Relaxed surfaces of Zr3InN (Cmcm)

Miller indices refer to the conventional cell with roughly a = 3.4 Å, b = 12.0 Å, c = 9.3 Å. A slab's termination, or an adsorbate's site, needn't be the most stable one. Unless it was free, the lattice is the bulk crystal's, which may come from another functional.

A (112) slab (16 In, 16 N and 48 Zr atoms), relaxed in r2SCAN:
80
Lattice="11.4104 0 0 -2.0062 12.2348 0 0 0 25.6231" pbc="T T F"
N 9.357 0.655 7.987
N 3.693 0.854 7.998
In -0.252 3.968 8.057
In -1.275 9.876 8.066
Zr 2.326 2.309 8.348
Zr 1.289 8.413 8.431
Zr 5.55 1.299 8.725
Zr 8.633 2.383 8.683
Zr 11.225 0.453 8.825
Zr 7.557 8.476 8.78
Zr 4.573 7.447 8.878
Zr 10.182 6.665 9.027
Zr 6.153 11.623 9.026
Zr 7.093 5.538 9.077
In 4.538 4.123 9.288
In 3.582 10.201 9.292
Zr 0.906 11.695 9.283
Zr 1.9 5.68 9.445
N 1.705 1.213 10.097
N 7.438 1.18 10.133
N 6.391 7.296 10.221
N 0.662 7.368 10.204
In 9.261 4.442 10.835
In 8.269 10.574 10.804
Zr 0.408 2.899 10.923
Zr -0.597 9.024 11.005
Zr 6.631 2.965 11.291
Zr 3.552 1.991 11.402
Zr 2.578 8.069 11.359
Zr 5.657 9.085 11.377
Zr 6.121 0.041 11.598
Zr 9.244 1.099 11.619
Zr 5.1 6.141 11.633
Zr 8.242 7.219 11.585
Zr 0.986 0.163 11.964
Zr -0.057 6.295 12.008
In 1.56 10.81 12.137
In 2.509 4.707 12.19
N -0.29 1.815 12.78
N 5.406 1.821 12.779
N 4.374 7.936 12.844
N 10.07 7.942 12.843
In 7.272 5.05 13.433
In 6.215 11.182 13.486
Zr 9.837 3.462 13.615
Zr 8.794 9.594 13.659
Zr 1.539 2.538 14.038
Zr 4.68 3.616 13.99
Zr 0.536 8.658 14.004
Zr 3.66 9.716 14.025
Zr 4.123 0.672 14.246
Zr 6.229 7.766 14.221
Zr 7.202 1.688 14.264
Zr 3.15 6.792 14.332
Zr 10.377 0.733 14.618
Zr 9.372 6.858 14.7
In 0.519 5.314 14.788
In -0.495 11.417 14.819
N 9.118 2.389 15.419
N 3.389 2.461 15.403
N 8.075 8.544 15.526
N 2.342 8.577 15.49
Zr 7.881 4.077 16.178
In 5.242 5.634 16.335
Zr 6.868 10.296 16.341
In 4.192 11.791 16.331
Zr 2.687 4.219 16.546
Zr -0.401 3.092 16.596
Zr 1.622 10.369 16.597
Zr 5.208 2.31 16.745
Zr 2.223 1.281 16.843
Zr -1.445 9.304 16.798
Zr 1.147 7.373 16.941
Zr 4.231 8.458 16.898
Zr 8.492 1.344 17.192
Zr 7.454 7.448 17.275
In 10.032 5.789 17.566
N 6.087 8.903 17.625
N 0.423 9.102 17.636
In 9.05 12.116 17.557

A (132) slab (10 In, 10 N and 30 Zr atoms), relaxed in r2SCAN:
50
Lattice="7.8308 0 0 -3.4458 10.5342 0 0 0 25.741" pbc="T T F"
In 3.434 1.707 7.665
Zr 0.442 1.994 7.818
Zr 4.181 9.141 8.049
N 0.029 4.055 8.424
Zr 2.187 4.437 8.436
Zr 5.681 3.579 8.615
N 2.249 9.29 8.631
In 4.587 6.34 8.708
Zr 0.105 9.402 8.883
Zr -0.349 6.083 9.343
Zr 6.009 0.699 9.648
In 1.198 0.373 10.074
Zr 2.291 7.777 10.157
Zr 0.014 3.205 10.611
N 0.07 7.994 10.591
Zr 3.414 2.289 10.711
N 5.616 2.771 10.664
Zr -2.169 8.107 11.045
In 2.293 5.031 11.273
Zr 5.3 4.937 11.461
Zr 0.339 9.882 11.977
In 3.368 9.729 12.198
Zr -0.009 6.605 12.422
Zr 5.631 1.953 12.714
N 3.446 1.486 12.871
N -2.193 6.753 12.871
Zr 1.261 1.019 13.027
Zr 3.455 6.901 13.319
In 0.077 3.777 13.543
Zr 3.107 3.624 13.764
Zr -1.854 8.569 14.28
In 1.153 8.475 14.468
Zr 5.615 5.398 14.696
Zr 3.477 0.683 15.03
N 1.276 0.2 15.078
N 3.376 5.512 15.15
Zr 3.432 10.301 15.13
Zr 1.154 5.728 15.584
In 5.694 2.599 15.667
Zr 0.882 2.272 16.093
Zr 3.795 7.422 16.398
Zr 3.341 4.103 16.858
In -1.141 7.166 17.033
N 1.197 4.216 17.11
Zr -2.235 9.926 17.126
Zr 1.258 9.068 17.305
N 3.416 9.45 17.317
Zr -0.735 4.365 17.692
Zr 6.45 0.977 17.923
In 3.458 1.265 18.076

A (113) slab (20 In, 20 N and 60 Zr atoms), relaxed in r2SCAN:
100
Lattice="12.3982 0 0 2.7696 13.4074 0 0 0 26.1521" pbc="T T F"
N 2.761 13.199 7.977
Zr 2.523 6.484 8.14
Zr 8.714 6.538 8.148
Zr 13.847 9.486 8.167
Zr 7.558 9.578 8.164
In 3.417 2.155 8.447
In 4.614 8.734 8.385
In 10.857 8.777 8.391
In 9.449 2.123 8.467
Zr 13.326 12.641 8.596
Zr 3.797 11.626 8.723
Zr 7.107 12.643 8.661
Zr 9.923 11.57 8.77
N 7.134 5.52 8.887
N 13.307 5.508 8.889
Zr 0.476 1.424 9.153
Zr 5.311 4.445 9.228
Zr 11.504 4.399 9.214
Zr 6.561 1.418 9.315
N 8.067 11.031 9.823
N 14.303 11.049 9.781
Zr 1.953 4.196 10.229
Zr 8.139 4.204 10.247
Zr 6.643 7.266 10.198
Zr 12.841 7.257 10.177
N 6.216 3.145 10.789
N 12.429 3.14 10.761
In 3.823 6.499 10.827
In 10.028 6.494 10.81
Zr 6.183 10.373 10.833
Zr 12.365 10.364 10.782
In 5.152 13.236 10.846
In 11.366 13.23 10.842
Zr 2.788 9.318 10.914
Zr 8.994 9.311 10.894
Zr 4.355 2.028 11.425
Zr 10.576 2.012 11.368
Zr 8.473 12.544 11.493
Zr 14.665 12.498 11.543
N 7.127 8.673 11.995
N 13.308 8.679 11.98
Zr 5.806 4.793 12.423
Zr 11.991 4.798 12.418
Zr 0.918 1.903 12.458
Zr 7.119 1.896 12.478
N 5.274 0.771 13.096
N 11.477 0.784 13.056
In 2.893 4.143 13.059
In 9.104 4.114 13.077
Zr 1.849 6.978 13.091
Zr 8.068 6.965 13.1
Zr 5.274 7.985 13.061
Zr 11.453 7.997 13.052
In 4.229 10.82 13.093
In 10.417 10.848 13.075
Zr 7.53 10.165 13.734
Zr 13.715 10.169 13.729
Zr 6.204 13.06 13.694
Zr 12.401 13.067 13.674
N 6.213 6.283 14.172
N 12.394 6.29 14.157
Zr 4.855 2.465 14.61
Zr 11.048 2.419 14.659
Zr 2.767 12.935 14.727
Zr 8.944 12.951 14.784
Zr 4.335 5.645 15.238
In 1.97 1.726 15.306
In 8.154 1.733 15.31
Zr 13.337 4.59 15.32
Zr 10.526 5.651 15.258
In 3.3 8.463 15.325
In 9.492 8.468 15.342
Zr 7.155 4.599 15.37
N 7.091 11.822 15.391
N 13.304 11.817 15.363
Zr 5.169 10.766 15.923
Zr 11.382 10.758 15.905
Zr 6.679 7.705 15.975
Zr 12.878 7.697 15.955
N 11.453 3.931 16.329
N 5.218 3.913 16.372
Zr 10.19 0.137 16.837
Zr 14.21 10.517 16.925
Zr 8.017 10.563 16.939
Zr 3.876 0.131 16.999
N 12.386 9.443 17.265
N 6.213 9.455 17.263
Zr 3.325 3.337 17.429
Zr 9.598 3.392 17.383
Zr 12.414 2.32 17.491
Zr 6.195 2.322 17.557
In 3.705 12.807 17.706
In 10.071 12.839 17.686
In 2.508 6.228 17.767
In 8.664 6.186 17.761
Zr 11.962 5.385 17.989
Zr 5.674 5.476 17.985
Zr 10.807 8.425 18.004
Zr 4.599 8.479 18.012
N 4.361 1.764 18.175

A (131) slab (20 In, 20 N and 60 Zr atoms), relaxed in r2SCAN:
100
Lattice="9.7908 0 0 -3.5072 15.2638 0 0 0 27.4045" pbc="T T F"
N 0.224 0.444 7.854
Zr -0.379 2.342 8.006
Zr -2.021 9.855 8.082
Zr 2.164 0.161 8.496
In 1.057 4.873 8.512
In -0.706 12.483 8.474
In 5.917 4.726 8.564
Zr 0.454 7.808 8.638
In 4.128 12.342 8.577
Zr 1.683 14.25 8.645
Zr 3.459 6.624 8.671
N 2.568 8.603 8.742
N 4.308 0.97 8.765
Zr 3.38 2.986 9.034
Zr 1.649 10.613 9.014
Zr 6.373 1.854 9.197
Zr 4.649 9.477 9.182
Zr 5.333 15.021 9.424
Zr 7.093 7.394 9.607
N 8.612 1.966 9.954
N 6.861 9.575 10.009
Zr 8.372 4.191 10.422
Zr 6.63 11.782 10.377
Zr 0.994 2.15 10.905
Zr -0.746 9.725 10.853
Zr 4.041 0.914 11.058
Zr 2.303 8.551 11.058
N 3.137 2.972 11.244
N 1.383 10.612 11.222
In -1.979 14.426 11.184
In 4.722 6.745 11.293
In -0.199 6.785 11.266
In 2.977 14.39 11.251
Zr 2.239 5.029 11.432
Zr 0.48 12.651 11.394
Zr 5.316 3.787 11.529
Zr 3.566 11.425 11.512
Zr 7.732 1.774 12.028
Zr 5.971 9.408 12.037
N 5.71 11.608 12.435
N 7.467 3.967 12.469
Zr 7.174 6.152 12.912
Zr 5.431 13.79 12.898
Zr -1.927 11.764 13.316
Zr -0.164 4.125 13.357
Zr 1.113 10.54 13.43
Zr 2.877 2.915 13.464
In 5.297 1.12 13.739
In 0.402 1.153 13.665
N 1.978 4.951 13.72
In -1.35 8.785 13.655
In 3.542 8.752 13.75
N 0.214 12.586 13.685
Zr -0.685 14.622 13.94
Zr 1.079 6.997 13.975
Zr 2.356 13.412 14.047
Zr 4.119 5.773 14.089
Zr 6.551 3.747 14.506
Zr 4.809 11.385 14.493
N 4.516 13.57 14.936
N 6.273 5.929 14.97
Zr 7.758 0.499 15.376
Zr 6.012 8.129 15.368
Zr -1.374 6.112 15.893
Zr -3.124 13.75 15.876
Zr 1.712 4.886 16.011
Zr -0.047 12.508 15.973
In 2.391 10.752 16.139
In 7.26 10.792 16.111
In 4.171 3.111 16.22
In 9.006 3.147 16.153
N 0.809 6.925 16.182
N -0.945 14.565 16.161
Zr 1.658 1.359 16.347
Zr -0.111 8.986 16.347
Zr 4.705 0.123 16.499
Zr 2.938 7.812 16.552
Zr 5.352 5.755 17.027
Zr 3.611 13.346 16.983
N 5.122 7.962 17.395
N 6.878 0.307 17.451
Zr 4.89 10.143 17.798
Zr 6.649 2.516 17.98
Zr 9.117 0.419 18.208
Zr 7.334 8.06 18.222
Zr 0.543 6.924 18.39
Zr -1.188 14.551 18.37
N 1.391 1.303 18.64
N -0.376 8.934 18.663
Zr -1.267 10.913 18.734
Zr 0.509 3.287 18.76
In 7.854 5.195 18.828
Zr 1.738 9.729 18.766
In 6.065 12.811 18.841
Zr 3.535 2.113 18.908
In 2.898 5.054 18.93
In 1.134 12.664 18.893
Zr 4.213 7.682 19.323
Zr 2.571 15.195 19.399
N 5.475 1.829 19.55

A (152) slab (12 In, 12 N and 36 Zr atoms), relaxed in r2SCAN:
60
Lattice="10.3492 0 0 -4.8192 9.9809 0 0 0 25.1089" pbc="T T F"
In -3.124 6.969 7.621
Zr 0.231 2.155 7.771
Zr 8.137 4.044 7.885
N -0.068 4.306 8.115
Zr 4.764 8.898 8.178
Zr 0.64 9.672 8.161
In 3.11 1.612 8.275
N 2.74 9.307 8.332
Zr 2.088 4.448 8.56
Zr -0.376 6.465 8.723
In 4.628 6.054 9.186
Zr 7.922 1.285 9.299
Zr 5.376 3.133 9.54
Zr -2.18 8.895 9.831
N 7.577 3.493 9.918
Zr 2.297 7.914 9.906
N 0.058 8.452 9.862
In 0.341 0.748 10.314
Zr -0.56 3.71 10.32
Zr 7.375 5.736 10.496
Zr 5.107 0.44 11.128
Zr 2.592 2.462 11.293
In 1.736 5.361 11.273
Zr 5.367 8.038 11.54
N 4.811 2.69 11.651
Zr -0.547 7.31 11.732
N -2.754 7.722 11.669
In 7.944 0.003 12.015
Zr 7.031 2.94 11.99
Zr 4.584 4.977 12.166
Zr -2.53 9.653 12.943
Zr -0.157 1.71 13.119
In -1.071 4.646 13.094
N 4.809 6.908 13.439
Zr 2.601 7.32 13.377
N 2.062 1.959 13.458
Zr 7.037 6.592 13.569
Zr 4.282 2.187 13.816
In 0.318 9.269 13.836
Zr 1.766 4.209 13.981
Zr 5.028 8.895 14.613
Zr 7.433 0.939 14.789
In 6.532 3.902 14.795
N 9.646 1.156 15.191
N 1.996 6.178 15.247
Zr -0.243 6.716 15.203
Zr 4.234 5.735 15.278
Zr 1.497 1.517 15.569
Zr -1.049 3.364 15.81
In -2.573 8.577 15.923
Zr 2.431 8.165 16.385
Zr 4.786 0.201 16.549
In 3.764 3.037 16.834
N -0.685 5.323 16.777
Zr 1.414 4.958 16.948
Zr -2.71 5.732 16.931
N 6.942 0.343 16.994
Zr 9.086 0.605 17.224
Zr 6.642 2.494 17.338
In 5.179 7.661 17.488

A (131) slab (10 In, 10 N and 30 Zr atoms), relaxed in r2SCAN with the first 15 atoms held:
50
Lattice="7.8308 0 0 2.1925 9.5422 0 0 0 26.9725" pbc="T T F"
Zr 5.641 7.221 11.598
N 3.446 7.455 12.03
Zr 9.081 7.689 12.462
Zr 1.587 0.048 12.923
Zr 3.449 2.76 13.023
N 1.253 2.336 13.27
In 5.739 4.716 13.289
In 6.791 9.498 13.252
Zr 6.888 1.912 13.518
Zr 8.75 4.624 13.617
Zr 3.449 6.525 14.079
N 9.084 6.759 14.511
Zr 6.888 6.993 14.943
Zr 9.418 8.894 15.404
Zr 1.256 2.065 15.504
Zr 5.588 9.084 7.645
In 1.123 1.39 8.066
Zr 5.93 1.484 8.186
Zr 7.774 4.13 8.219
In 2.321 6.117 8.168
N 5.64 3.725 8.309
Zr 3.471 3.287 8.585
Zr 5.262 5.954 8.746
Zr 7.835 7.882 9.161
N 5.664 8.135 9.578
Zr 3.469 8.408 9.966
Zr 3.834 0.751 10.436
Zr 5.649 3.455 10.615
In 6.828 0.629 10.801
N 3.438 3.022 10.804
In 7.954 5.416 10.828
Zr 1.253 2.606 10.983
Zr 3.137 5.335 11.092
N 6.892 1.655 15.731
In 4.586 8.791 15.723
In 3.539 4.057 15.784
Zr 4.691 1.227 15.914
Zr 6.567 3.931 16.058
Zr 9.092 5.836 16.552
N 6.87 6.087 17.013
Zr 4.661 6.349 17.543
Zr 7.27 8.285 17.775
Zr 6.853 1.419 17.928
N 4.681 0.951 18.21
Zr 2.561 0.527 18.326
In 1.396 3.249 18.424
In 2.322 8.136 18.393
Zr 4.38 3.223 18.48
Zr 7.053 5.195 18.949
N 5.069 5.061 19.121

A (111) slab (16 In, 16 N and 48 Zr atoms), relaxed in r2SCAN:
80
Lattice="9.7908 0 0 -1.1691 12.343 0 0 0 27.2719" pbc="T T F"
N 4.517 0.593 7.952
Zr 7.715 11.321 8.038
Zr 8.285 5.135 8.077
Zr 6.493 0.998 8.24
Zr 5.932 7.137 8.389
Zr 3.407 2.164 8.618
Zr 2.802 8.307 8.686
In 1.037 3.925 8.813
In 5.842 3.879 8.797
In 5.311 9.985 8.753
In 0.436 10.052 8.852
N 8.633 0.707 9.106
N 8.031 6.873 9.154
Zr 2.878 11.703 9.524
Zr 3.457 5.583 9.666
Zr 0.967 0.617 9.934
Zr 0.397 6.79 9.948
Zr 8.356 2.642 10.226
Zr 7.768 8.8 10.248
N 3.19 1.208 10.535
N 2.592 7.396 10.626
Zr 7.081 5.866 10.94
Zr 6.476 12.051 10.871
Zr 5.352 1.896 11.239
Zr 4.771 8.039 11.176
Zr 2.237 3.02 11.561
Zr 1.638 9.178 11.587
N 7.482 1.585 12.09
In -0.165 4.742 12.077
N 6.894 7.779 12.119
In -0.752 10.91 12.069
In 4.69 4.673 12.219
In 4.103 10.84 12.17
Zr 2.892 0.285 12.568
Zr 2.304 6.473 12.607
Zr 9.62 1.4 12.928
Zr 9.031 7.603 12.957
Zr 7.215 3.429 13.34
Zr 6.622 9.645 13.337
N 1.974 2.035 13.619
N 1.387 8.219 13.653
Zr 6.53 0.61 13.935
Zr 5.937 6.826 13.932
Zr 4.121 2.651 14.315
Zr 3.532 8.855 14.344
Zr 1.057 3.782 14.665
Zr 0.469 9.97 14.704
In 8.462 5.581 15.053
In 7.88 11.757 15.102
N 6.257 2.475 15.153
In 3.526 5.512 15.195
N 5.669 8.67 15.181
In 2.944 11.687 15.203
Zr 1.723 1.077 15.685
Zr 1.124 7.235 15.711
Zr 7.799 8.358 16.033
Zr 8.381 2.216 16.095
Zr 6.071 4.388 16.332
Zr 5.507 10.546 16.401
N 0.769 2.859 16.646
N 0.17 9.047 16.737
Zr 5.384 1.455 17.024
Zr 4.795 7.613 17.046
Zr 2.964 3.464 17.324
Zr 2.394 9.638 17.338
Zr -0.096 4.672 17.605
Zr -0.686 10.894 17.748
N 5.121 3.381 18.118
N 4.519 9.547 18.166
In 2.925 0.203 18.42
In 7.841 0.27 18.519
In 2.324 6.329 18.459
In 7.31 6.376 18.475
Zr 0.559 1.947 18.586
Zr -0.047 8.091 18.654
Zr 7.219 3.117 18.883
Zr 6.659 9.257 19.032
Zr 4.867 5.119 19.195
Zr 4.268 11.277 19.234
N 8.635 9.662 19.32

A (150) slab (12 In, 12 N and 36 Zr atoms), relaxed in r2SCAN:
60
Lattice="9.1877 0 0 0 10.3492 0 0 0 25.771" pbc="T T F"
In 2.297 5.175 7.44
Zr 6.891 0.998 7.937
Zr 0.351 2.861 7.916
Zr 4.243 2.861 7.916
N 0.072 0.718 8.054
N 4.522 0.718 8.054
Zr 4.982 8.994 8.318
Zr 8.799 8.994 8.318
In 6.891 6.528 8.4
Zr 2.297 0.506 8.582
In 2.297 7.871 8.982
Zr 6.891 3.682 9.59
Zr 0.382 5.683 9.771
Zr 4.212 5.683 9.771
N 4.595 3.477 9.979
N 9.186 3.477 9.979
Zr 4.923 1.261 10.301
Zr 8.858 1.261 10.301
Zr 2.297 3.194 10.331
In 6.891 9.329 10.508
In 2.297 0.387 11.494
Zr 6.891 6.482 11.529
Zr 0.396 8.433 11.64
Zr 4.198 8.433 11.64
N 0.014 6.254 11.919
N 4.58 6.254 11.919
Zr 4.927 4.032 12.101
Zr 8.854 4.032 12.101
Zr 2.297 5.951 12.289
In 6.891 1.781 12.467
In 2.297 3.116 13.304
Zr 6.891 9.295 13.482
Zr 0.333 0.865 13.67
Zr 4.261 0.865 13.67
N 4.608 8.992 13.852
N 9.173 8.992 13.852
Zr 4.99 6.813 14.131
Zr 8.792 6.813 14.131
Zr 2.297 8.764 14.242
In 6.891 4.51 14.277
In 2.297 5.917 15.263
Zr 6.891 1.703 15.44
Zr 0.329 3.636 15.47
Zr 4.264 3.636 15.47
N 0.001 1.42 15.792
N 4.593 1.42 15.792
Zr 4.976 9.563 16
Zr 8.806 9.563 16
Zr 2.297 1.216 16.181
In 6.891 7.376 16.789
Zr 6.891 4.391 17.189
In 2.297 8.718 17.371
Zr 0.388 6.252 17.453
Zr 4.206 6.252 17.453
N 4.666 4.179 17.717
N 9.116 4.179 17.717
Zr 2.297 3.899 17.834
Zr 4.945 2.036 17.855
Zr 8.837 2.036 17.855
In 6.891 10.071 18.331
